Relaxed structures from a DFT study of the reaction O-H* + Hf(NEt2)4 → O-Hf(NEt2)3* + HNEt2 (first ligand exchange) on α-cristobalite SiO2(101) with 4.9 single silanols per nm²

They can include metastable forms and reference structures, such as a clean host or a free molecule. Learned potentials proposed many of the starting structures, and made any amorphous part.

A slab (C12H45HfN3O64Si32), relaxed in r2SCAN+rVV10 with the first 40 atoms held:
157
Lattice="12.8567 0 0 -2.0524 12.6918 0 0 0 30" pbc="T T F"
H 7.08 2.814 6
H 3.353 5.987 6
H -0.375 9.16 6
H 8.755 12.333 6
H 1.73 0.184 6.474
H 10.859 3.357 6.474
H 7.132 6.53 6.474
H 3.405 9.703 6.474
O 5.86 1.102 7.332
O 2.133 4.275 7.332
O 11.262 7.448 7.332
O 7.535 10.621 7.332
Si 6.589 2.542 7.355
Si 2.862 5.715 7.355
Si -0.866 8.888 7.355
Si 8.264 12.061 7.355
Si 2.254 0.295 7.843
O 9.267 0.518 7.774
Si 11.383 3.467 7.843
O 5.539 3.691 7.774
Si 7.656 6.64 7.843
O 1.812 6.864 7.774
Si 3.929 9.813 7.843
O 10.941 10.037 7.774
O 0 2.816 7.898
O 9.129 5.989 7.898
O 5.402 9.162 7.898
O 1.675 12.335 7.898
Si 5.232 0.017 8.345
O 2.383 1.84 8.29
Si 1.505 3.19 8.345
O 11.512 5.013 8.29
Si 10.634 6.363 8.345
O 7.785 8.186 8.29
Si 6.907 9.536 8.345
O 4.058 11.358 8.29
O 7.806 2.577 8.414
O 4.078 5.75 8.414
O 0.351 8.923 8.414
O 9.481 12.096 8.414
Si 9.106 1.72 8.851
O 10.407 2.676 8.864
Si 5.378 4.892 8.853
O 6.68 5.849 8.863
Si 1.651 8.063 8.851
O 2.952 9.021 8.863
Si 10.781 11.238 8.855
O -0.776 12.195 8.863
O 5.218 0.695 9.806
O 1.53 3.829 9.824
O 10.652 6.996 9.828
O 6.911 10.184 9.826
O 1.472 7.455 10.336
O 8.926 1.144 10.353
O 5.201 4.314 10.351
O 10.591 10.665 10.354
Si 4.54 0.447 11.247
O 0.062 2.173 11.234
O 5.483 8.509 11.245
O 1.719 11.717 11.202
Si 0.855 3.588 11.264
O 9.187 5.346 11.256
Si 9.984 6.758 11.271
Si 6.262 9.926 11.276
O 3.545 1.651 11.64
O -0.163 4.803 11.586
O 8.975 7.973 11.606
O 5.23 11.111 11.656
Si 9.404 1.358 11.886
Si 5.661 4.529 11.889
Si 1.939 7.703 11.868
Si 11.085 10.871 11.887
O -0.305 10.258 12.124
O 10.871 0.751 12.153
O 7.129 3.912 12.161
O 3.41 7.095 12.151
O 2.062 9.276 12.179
O 5.754 0.47 12.321
O 9.508 2.922 12.268
O 5.794 6.096 12.253
O -1.664 12.439 12.262
Si 12.423 1.129 12.377
O 1.993 3.607 12.409
Si 8.675 4.299 12.389
O 11.141 6.774 12.402
Si 4.958 7.469 12.381
O 7.433 9.962 12.391
Si 1.249 10.665 12.358
Si -0.38 5.921 12.739
Si 8.755 9.1 12.75
Si 4.998 12.302 12.717
O 8.344 0.568 12.828
Si 3.325 2.768 12.808
O 4.598 3.773 12.838
O 0.881 6.931 12.823
O 10.028 10.09 12.839
O -0.196 1.815 13.838
O 5.193 8.144 13.847
O 1.584 11.318 13.772
O 8.909 4.969 13.859
H 0.71 1.776 14.18
O 3.005 2.114 14.24
H 9.823 4.947 14.177
O -0.71 5.194 14.161
H 6.11 8.156 14.157
O 8.396 8.386 14.172
O 4.585 11.703 14.196
H 6.123 1.626 14.257
H -0.321 4.325 14.31
H 8.776 7.518 14.34
H 4.923 10.85 14.502
H 2.76 8.608 14.631
H 3.713 1.729 14.869
H -0.375 12.356 15.007
C 6.026 1.908 15.305
H 5.744 2.968 15.276
H 8.117 2.391 15.471
Hf 2.435 11.771 15.506
C 2.306 8.493 15.616
H 1.361 9.045 15.63
H 2.073 7.436 15.755
N 4.929 1.122 15.899
H 7.73 0.743 15.979
C 7.379 1.777 15.993
H -1.239 11.209 16.002
C -0.544 12.06 16.048
H 6.311 10.926 16.223
H -0.097 0.791 16.304
N 3.547 10.406 16.541
H 3.299 3.246 16.633
H 4.181 8.395 16.634
N 0.741 11.641 16.61
C 3.258 8.988 16.689
C 0.842 0.523 16.79
H 1.49 1.403 16.797
H 7.344 2.117 17.029
H 4.927 3.767 17.078
H 6.083 9.408 17.103
C 5.978 10.492 17.17
C 4.588 1.611 17.252
C 4.128 3.065 17.319
C 4.539 10.898 17.488
H 4.488 11.995 17.521
H 3.79 0.974 17.638
H -0.004 9.162 17.563
H 2.828 8.801 17.688
H 0.615 0.263 17.826
H 5.442 1.48 17.933
H 6.658 10.844 17.948
H -1.305 10.259 18.037
C 0.673 11.179 17.99
C -0.262 9.995 18.22
H 3.789 3.292 18.332
H 1.686 10.897 18.293
H 4.284 10.554 18.504
H 0.376 11.999 18.662
H -0.184 9.653 19.254

A slab (C12H45HfN3O64Si32), relaxed in r2SCAN+rVV10 with the first 40 atoms held:
157
Lattice="12.8567 0 0 -2.0524 12.6918 0 0 0 30" pbc="T T F"
H 7.08 2.814 6
H 3.353 5.987 6
H -0.375 9.16 6
H 8.755 12.333 6
H 1.73 0.184 6.474
H 10.859 3.357 6.474
H 7.132 6.53 6.474
H 3.405 9.703 6.474
O 5.86 1.102 7.332
O 2.133 4.275 7.332
O 11.262 7.448 7.332
O 7.535 10.621 7.332
Si 6.589 2.542 7.355
Si 2.862 5.715 7.355
Si -0.866 8.888 7.355
Si 8.264 12.061 7.355
Si 2.254 0.295 7.843
O 9.267 0.518 7.774
Si 11.383 3.467 7.843
O 5.539 3.691 7.774
Si 7.656 6.64 7.843
O 1.812 6.864 7.774
Si 3.929 9.813 7.843
O 10.941 10.037 7.774
O 0 2.816 7.898
O 9.129 5.989 7.898
O 5.402 9.162 7.898
O 1.675 12.335 7.898
Si 5.232 0.017 8.345
O 2.383 1.84 8.29
Si 1.505 3.19 8.345
O 11.512 5.013 8.29
Si 10.634 6.363 8.345
O 7.785 8.186 8.29
Si 6.907 9.536 8.345
O 4.058 11.358 8.29
O 7.806 2.577 8.414
O 4.078 5.75 8.414
O 0.351 8.923 8.414
O 9.481 12.096 8.414
Si 9.106 1.72 8.852
O 10.407 2.676 8.864
Si 5.379 4.892 8.852
O 6.68 5.85 8.863
Si 1.651 8.064 8.852
O 2.952 9.021 8.863
Si 10.782 11.238 8.853
O -0.776 12.196 8.863
O 5.215 0.685 9.81
O 1.525 3.822 9.829
O 10.65 7 9.826
O 6.914 10.183 9.825
O 1.47 7.466 10.342
O 10.596 10.66 10.349
O 8.926 1.142 10.353
O 5.204 4.315 10.351
O 9.195 5.339 11.25
O 5.463 8.519 11.24
O 1.713 11.726 11.239
Si 4.539 0.452 11.255
O 0.058 2.175 11.257
Si 0.854 3.588 11.274
Si 9.978 6.758 11.267
Si 6.251 9.93 11.269
O 3.55 1.667 11.63
O -0.159 4.808 11.593
O 8.955 7.961 11.601
O 5.223 11.125 11.633
Si 9.403 1.354 11.887
Si 5.667 4.541 11.887
Si 1.935 7.712 11.875
Si 11.082 10.864 11.884
O -0.308 10.251 12.131
O 10.867 0.743 12.156
O 7.132 3.921 12.163
O 5.795 6.109 12.244
O 3.403 7.095 12.153
O 2.061 9.282 12.198
O 5.752 0.484 12.329
O 9.507 2.918 12.268
O -1.667 12.432 12.259
Si 12.419 1.119 12.39
O 1.993 3.607 12.419
Si 8.681 4.299 12.388
O 11.136 6.782 12.397
Si 4.95 7.477 12.379
O 7.415 9.956 12.392
Si 1.24 10.666 12.389
Si -0.387 5.931 12.74
Si 8.739 9.093 12.742
Si 4.993 12.303 12.708
O 8.342 0.564 12.827
Si 3.336 2.779 12.801
O 4.602 3.79 12.837
O 0.874 6.939 12.827
O 10.013 10.081 12.817
O 5.182 8.151 13.845
O 1.554 11.304 13.816
O -0.21 1.784 13.861
O 8.92 4.971 13.856
H 0.695 1.749 14.201
H 6.061 1.774 14.241
O 3.034 2.116 14.235
H 9.835 4.953 14.17
O -0.728 5.21 14.163
H 6.098 8.165 14.159
O 8.388 8.386 14.168
O 4.577 11.678 14.172
H -0.317 4.356 14.336
H 8.783 7.526 14.347
H 4.921 10.826 14.474
H 2.703 8.599 14.682
H 3.735 1.73 14.842
H -0.844 10.46 14.835
H 10.582 11.437 15.185
C 6.053 1.925 15.322
H 1.759 0.135 15.381
H 8.152 2.428 15.376
H 5.76 2.976 15.461
Hf 2.47 11.743 15.53
C -1.371 11.003 15.621
H 7.823 0.718 15.678
C 2.295 8.487 15.688
H 2.063 7.431 15.837
H 1.355 9.044 15.751
N 5.027 1.057 15.922
C 7.466 1.731 15.865
H 6.384 10.823 16.068
C -0.476 12.103 16.186
H 11.184 10.283 16.38
N 3.618 10.382 16.537
H 4.209 8.359 16.629
C 3.303 8.973 16.715
N 0.815 11.652 16.705
H 3.635 3.312 16.754
H 7.517 1.92 16.939
H 2.601 1.909 17.039
H 6.156 9.313 16.96
C 6.084 10.399 17.03
H -1.011 12.657 16.972
C 4.709 1.506 17.295
C 3.5 2.426 17.378
C 4.678 10.851 17.423
H 4.663 11.948 17.446
H 5.583 2.017 17.714
H 2.91 8.808 17.734
H 6.815 10.732 17.77
H 4.538 0.643 17.947
H 0.167 9.277 17.985
C 0.827 11.341 18.124
H 3.339 2.757 18.407
H 1.861 11.116 18.408
H -1.114 10.402 18.452
H 4.47 10.52 18.454
C -0.054 10.174 18.566
H 0.534 12.235 18.701
H 0.124 9.955 19.622

A slab (C12H45HfN3O64Si32), relaxed in r2SCAN+rVV10 with the first 40 atoms held:
157
Lattice="12.8567 0 0 -2.0524 12.6918 0 0 0 30" pbc="T T F"
H 7.08 2.814 6
H 3.353 5.987 6
H -0.375 9.16 6
H 8.755 12.333 6
H 1.73 0.184 6.474
H 10.859 3.357 6.474
H 7.132 6.53 6.474
H 3.405 9.703 6.474
O 5.86 1.102 7.332
O 2.133 4.275 7.332
O 11.262 7.448 7.332
O 7.535 10.621 7.332
Si 6.589 2.542 7.355
Si 2.862 5.715 7.355
Si -0.866 8.888 7.355
Si 8.264 12.061 7.355
Si 2.254 0.295 7.843
O 9.267 0.518 7.774
Si 11.383 3.467 7.843
O 5.539 3.691 7.774
Si 7.656 6.64 7.843
O 1.812 6.864 7.774
Si 3.929 9.813 7.843
O 10.941 10.037 7.774
O 0 2.816 7.898
O 9.129 5.989 7.898
O 5.402 9.162 7.898
O 1.675 12.335 7.898
Si 5.232 0.017 8.345
O 2.383 1.84 8.29
Si 1.505 3.19 8.345
O 11.512 5.013 8.29
Si 10.634 6.363 8.345
O 7.785 8.186 8.29
Si 6.907 9.536 8.345
O 4.058 11.358 8.29
O 7.806 2.577 8.414
O 4.078 5.75 8.414
O 0.351 8.923 8.414
O 9.481 12.096 8.414
Si 9.106 1.72 8.852
O 10.407 2.676 8.864
Si 5.379 4.892 8.851
O 6.68 5.85 8.863
Si 1.651 8.063 8.852
O 2.952 9.021 8.863
Si 10.782 11.238 8.854
O -0.776 12.197 8.863
O 5.21 0.683 9.81
O 1.524 3.825 9.828
O 10.652 7.001 9.826
O 6.908 10.188 9.824
O 5.206 4.312 10.349
O 1.469 7.462 10.339
O 8.926 1.144 10.355
O 10.606 10.662 10.352
O 9.197 5.342 11.249
O 5.457 8.529 11.238
Si 4.541 0.462 11.258
O 0.064 2.178 11.26
Si 0.854 3.594 11.273
Si 9.98 6.761 11.266
Si 6.247 9.939 11.271
O 1.716 11.735 11.265
O 3.551 1.679 11.626
O -0.163 4.81 11.591
O 8.956 7.965 11.596
O 5.224 11.134 11.644
Si 9.405 1.357 11.889
Si 5.671 4.544 11.882
Si 1.937 7.707 11.871
Si 11.088 10.866 11.888
O 3.405 7.09 12.148
O 10.871 0.747 12.154
O 7.135 3.924 12.162
O 5.802 6.115 12.228
O 2.065 9.277 12.191
O -0.303 10.258 12.15
O 5.761 0.508 12.322
O 9.511 2.921 12.268
O -1.665 12.434 12.264
Si 12.421 1.123 12.392
O 1.996 3.622 12.415
Si 8.684 4.301 12.388
O 11.137 6.786 12.397
Si 4.951 7.478 12.371
O 7.416 9.959 12.389
Si 1.25 10.662 12.405
Si -0.387 5.933 12.74
Si 8.739 9.095 12.738
Si 4.991 12.317 12.717
O 8.347 0.569 12.833
Si 3.337 2.791 12.796
O 4.605 3.8 12.838
O 0.876 6.938 12.827
O 10.014 10.082 12.816
O 5.187 8.142 13.841
O 1.58 11.269 13.842
O -0.21 1.787 13.864
O 8.921 4.975 13.855
H 6.107 8.164 14.142
H 0.694 1.748 14.209
O 3.029 2.127 14.228
H 9.836 4.954 14.171
O -0.728 5.212 14.163
O 8.389 8.383 14.162
O 4.555 11.71 14.18
H 6.045 1.751 14.263
H -0.313 4.361 14.337
H 8.776 7.517 14.332
H 4.918 10.88 14.513
H 2.585 8.748 14.676
H 3.723 1.736 14.84
H -0.998 10.368 14.98
H -0.147 12.686 15.019
H 10.523 11.522 15.11
C 6.028 1.92 15.34
H 8.125 2.422 15.406
H 5.737 2.974 15.458
C -1.463 11.115 15.627
Hf 2.423 11.749 15.585
H 7.792 0.717 15.731
C 2.356 8.506 15.716
H 2.233 7.424 15.779
N 4.991 1.066 15.945
C 7.435 1.733 15.9
H 1.399 8.969 15.978
C -0.466 12.219 15.957
H 6.373 11.03 16.061
H 4.397 8.467 16.336
H 1.086 0.32 16.536
H 11.038 10.609 16.526
C 3.473 8.982 16.626
N 3.639 10.426 16.565
H 3.734 3.433 16.688
N 0.714 11.75 16.693
H 6.258 9.487 16.92
H 7.478 1.939 16.971
H 2.587 2.12 16.962
C 6.116 10.564 17.016
C 4.647 1.556 17.297
C 3.513 2.571 17.322
C 4.692 10.914 17.449
H 4.611 12.005 17.527
H 3.266 8.681 17.667
H 5.54 1.998 17.755
H 6.836 10.927 17.753
H 4.373 0.715 17.941
C 0.39 11.568 18.098
H -0.559 11.024 18.195
H 3.347 2.933 18.339
H 1.606 9.829 18.51
H 4.527 10.519 18.464
H 0.208 12.557 18.557
C 1.444 10.833 18.902
H 2.403 11.353 18.891
H 1.12 10.748 19.941

A slab (C12H45HfN3O64Si32), relaxed in r2SCAN+rVV10 with the first 40 atoms held:
157
Lattice="12.8567 0 0 -2.0524 12.6918 0 0 0 30" pbc="T T F"
H 7.08 2.814 6
H 3.353 5.987 6
H -0.375 9.16 6
H 8.755 12.333 6
H 1.73 0.184 6.474
H 10.859 3.357 6.474
H 7.132 6.53 6.474
H 3.405 9.703 6.474
O 5.86 1.102 7.332
O 2.133 4.275 7.332
O 11.262 7.448 7.332
O 7.535 10.621 7.332
Si 6.589 2.542 7.355
Si 2.862 5.715 7.355
Si -0.866 8.888 7.355
Si 8.264 12.061 7.355
Si 2.254 0.294 7.843
O 9.266 0.518 7.774
Si 11.383 3.467 7.843
O 5.539 3.691 7.774
Si 7.656 6.64 7.843
O 1.812 6.864 7.774
Si 3.929 9.813 7.843
O 10.942 10.037 7.774
O 0 2.816 7.898
O 9.129 5.989 7.898
O 5.402 9.162 7.898
O 1.675 12.335 7.898
Si 5.232 0.017 8.345
O 2.383 1.84 8.29
Si 1.505 3.19 8.345
O 11.512 5.013 8.29
Si 10.634 6.363 8.345
O 7.785 8.186 8.29
Si 6.907 9.536 8.345
O 4.058 11.358 8.29
O 7.806 2.577 8.414
O 4.078 5.75 8.414
O 0.351 8.923 8.414
O 9.48 12.096 8.414
Si 9.107 1.72 8.853
O 10.407 2.677 8.865
Si 5.379 4.892 8.852
O 6.68 5.85 8.863
Si 1.651 8.063 8.85
O 2.952 9.021 8.863
Si 10.782 11.238 8.854
O -0.777 12.197 8.863
O 5.213 0.688 9.809
O 1.522 3.827 9.826
O 10.652 7.001 9.826
O 6.91 10.186 9.825
O 1.472 7.454 10.335
O 8.935 1.144 10.356
O 5.203 4.315 10.351
O 10.598 10.661 10.351
O 9.183 5.352 11.249
O 5.458 8.529 11.243
O 1.7 11.739 11.235
Si 4.534 0.461 11.253
O 0.057 2.186 11.262
Si 0.849 3.601 11.27
Si 9.975 6.766 11.265
Si 6.25 9.938 11.272
O 3.549 1.679 11.633
O -0.167 4.819 11.586
O 8.958 7.976 11.592
O 5.229 11.135 11.645
Si 9.405 1.367 11.892
Si 5.662 4.545 11.887
Si 1.934 7.711 11.866
Si 11.082 10.869 11.886
O -0.311 10.257 12.145
O 10.869 0.76 12.179
O 7.127 3.926 12.168
O 5.794 6.116 12.237
O 3.4 7.098 12.16
O 2.06 9.285 12.166
O 5.748 0.486 12.327
O 9.508 2.933 12.263
O -1.669 12.438 12.255
Si 12.425 1.129 12.397
O 1.99 3.631 12.411
Si 8.675 4.309 12.387
O 11.128 6.786 12.401
Si 4.948 7.481 12.379
O 7.416 9.963 12.393
Si 1.243 10.668 12.38
Si -0.391 5.939 12.737
Si 8.74 9.1 12.74
Si 4.994 12.318 12.715
O 8.338 0.585 12.832
Si 3.326 2.793 12.802
O 4.597 3.799 12.84
O 0.869 6.95 12.822
O 10.013 10.089 12.823
O 5.186 8.152 13.846
O 1.584 11.285 13.807
O -0.181 1.787 13.868
O 8.916 4.98 13.856
H 6.104 8.173 14.15
H 0.736 1.778 14.18
O 3.007 2.137 14.234
H 9.831 4.957 14.17
O -0.724 5.218 14.161
O 8.388 8.383 14.162
O 4.59 11.704 14.19
H 6.106 1.617 14.285
H -0.301 4.371 14.337
H 8.771 7.515 14.33
H 4.936 10.848 14.48
H 2.626 8.663 14.619
H 3.714 1.687 14.813
H -1.03 10.367 15.032
H 1.947 0 15.218
H 10.566 11.594 15.223
C 5.981 1.881 15.335
H 5.663 2.933 15.325
H 8.066 2.386 15.482
Hf 2.469 11.701 15.544
C 2.301 8.464 15.642
H 2.117 7.392 15.725
C -1.451 11.104 15.72
H 1.351 8.98 15.811
N 4.881 1.071 15.893
C 7.334 1.788 16.031
H 6.411 10.772 15.997
H 7.695 0.758 16.056
C -0.395 12.129 16.114
H 4.277 8.325 16.428
N 3.644 10.336 16.52
C 3.37 8.909 16.623
H 11.012 10.572 16.588
N 0.817 11.549 16.695
H 1.217 0.179 16.797
H 6.191 9.24 16.853
C 6.126 10.324 16.953
H 3.243 1.495 17.136
C 4.321 1.675 17.121
H 7.295 2.169 17.051
H 4.455 2.764 17.064
C 4.731 10.772 17.39
H 4.72 11.866 17.449
H 3.059 8.668 17.653
H 0.038 9.878 17.728
H 6.874 10.633 17.686
C 0.603 10.802 17.926
H 1.584 10.486 18.289
C 4.906 1.159 18.432
H 4.546 10.413 18.416
H 4.742 0.083 18.526
H 5.977 1.347 18.508
H -1.149 11.8 18.759
C -0.113 11.582 19.025
H 0.391 12.529 19.225
H 4.418 1.644 19.282
H -0.126 10.999 19.947

A slab (C12H45HfN3O64Si32), relaxed in r2SCAN+rVV10 with the first 40 atoms held:
157
Lattice="12.8567 0 0 -2.0524 12.6918 0 0 0 30" pbc="T T F"
H 7.08 2.814 6
H 3.353 5.987 6
H -0.375 9.16 6
H 8.755 12.333 6
H 1.73 0.184 6.474
H 10.859 3.357 6.474
H 7.132 6.53 6.474
H 3.405 9.703 6.474
O 5.86 1.102 7.332
O 2.133 4.275 7.332
O 11.262 7.448 7.332
O 7.535 10.621 7.332
Si 6.589 2.542 7.355
Si 2.862 5.715 7.355
Si -0.866 8.888 7.355
Si 8.264 12.061 7.355
Si 2.254 0.295 7.843
O 9.267 0.518 7.774
Si 11.383 3.467 7.843
O 5.539 3.691 7.774
Si 7.656 6.64 7.843
O 1.812 6.864 7.774
Si 3.929 9.813 7.843
O 10.941 10.037 7.774
O 0 2.816 7.898
O 9.129 5.989 7.898
O 5.402 9.162 7.898
O 1.675 12.335 7.898
Si 5.232 0.017 8.345
O 2.383 1.84 8.29
Si 1.505 3.19 8.345
O 11.512 5.013 8.29
Si 10.634 6.363 8.345
O 7.785 8.186 8.29
Si 6.907 9.536 8.345
O 4.058 11.358 8.29
O 7.806 2.577 8.414
O 4.078 5.75 8.414
O 0.351 8.923 8.414
O 9.481 12.096 8.414
Si 1.649 8.064 8.844
Si 9.106 1.719 8.856
O 10.407 2.677 8.863
Si 5.378 4.892 8.854
O 6.68 5.849 8.863
O 2.953 9.017 8.865
Si 10.784 11.238 8.856
O -0.777 12.199 8.862
O 5.223 0.7 9.799
O 1.528 3.838 9.821
O 10.652 7.003 9.826
O 6.907 10.161 9.834
O 1.432 7.453 10.322
O 8.934 1.156 10.363
O 5.194 4.325 10.356
O 10.635 10.662 10.362
Si 4.564 0.476 11.249
O 0.049 2.195 11.235
O 1.743 11.743 11.245
Si 0.845 3.605 11.256
O 9.154 5.381 11.25
Si 9.967 6.782 11.263
O 5.457 8.565 11.338
Si 6.257 9.973 11.299
O 3.545 1.68 11.597
O -0.175 4.82 11.574
O 8.973 8.009 11.593
O 5.259 11.2 11.617
Si 1.916 7.702 11.843
Si 9.392 1.387 11.903
Si 5.644 4.553 11.896
Si -1.749 10.894 11.899
O 3.373 7.057 12.093
O 10.862 0.789 12.185
O 7.11 3.939 12.176
O 2.061 9.269 12.16
O -0.279 10.313 12.208
O 5.772 0.545 12.315
O 9.501 2.962 12.255
O 5.766 6.121 12.259
O -1.671 12.467 12.252
Si 12.416 1.154 12.384
O 1.983 3.631 12.402
Si 8.657 4.329 12.385
O 11.12 6.781 12.402
Si 4.898 7.476 12.403
O 7.442 9.995 12.403
Si 1.296 10.683 12.399
Si -0.4 5.931 12.729
Si 4.996 12.335 12.748
Si 3.313 2.779 12.77
O 4.583 3.786 12.846
O 0.855 6.95 12.818
Si 8.763 9.127 12.75
O 10.041 10.116 12.842
O 8.338 0.622 12.86
O -0.169 1.833 13.845
O 1.706 11.262 13.829
O 8.89 5.008 13.855
O 4.969 8.074 13.915
H 0.759 1.82 14.128
O 2.957 2.089 14.186
H 9.804 4.992 14.17
O -0.703 5.204 14.158
H 8.668 7.457 14.237
H 5.828 8.366 14.24
O 8.467 8.398 14.177
O 4.621 11.668 14.159
H -0.35 4.314 14.277
H 5.916 1.889 14.397
H 3.595 1.525 14.701
H 2.47 8.849 14.713
H 0.937 8.105 15.132
H 0.712 10.319 15.369
Hf 3.086 11.524 15.362
C 5.8 1.895 15.484
C 1.797 8.64 15.551
H 5.35 2.866 15.728
H 5.977 10.618 15.663
H 7.671 0.859 15.836
H 7.8 2.624 15.808
N 4.857 0.82 15.852
H 2.899 6.889 16.035
C 7.176 1.786 16.13
N 1.325 9.952 16.095
C 2.512 7.766 16.557
H 5.565 8.301 16.572
H -1.074 11.126 16.625
H 2.283 1.495 16.744
C 5.718 10.466 16.71
H 7.192 8.908 16.903
N 4.291 10.771 16.87
H 3.346 2.881 16.956
H 3.353 8.293 17.001
C 6.132 9.055 17.122
C 4.336 0.97 17.215
H 7.121 1.813 17.22
H -0.134 8.869 17.159
C 3.12 1.881 17.328
H 1.846 7.417 17.347
C 0.474 9.773 17.292
H 6.324 11.189 17.276
C -0.437 10.966 17.499
H 2.008 12.669 17.604
H 0.124 11.883 17.68
H 5.127 1.322 17.888
H 5.987 8.872 18.189
H 1.109 9.604 18.163
C 3.839 10.625 18.247
H 2.775 10.879 18.292
H 2.806 1.969 18.37
H -1.089 10.8 18.357
H 3.897 9.579 18.587
H 4.579 12.543 18.936
C 4.578 11.499 19.258
H 5.616 11.186 19.381
H 4.096 11.436 20.236
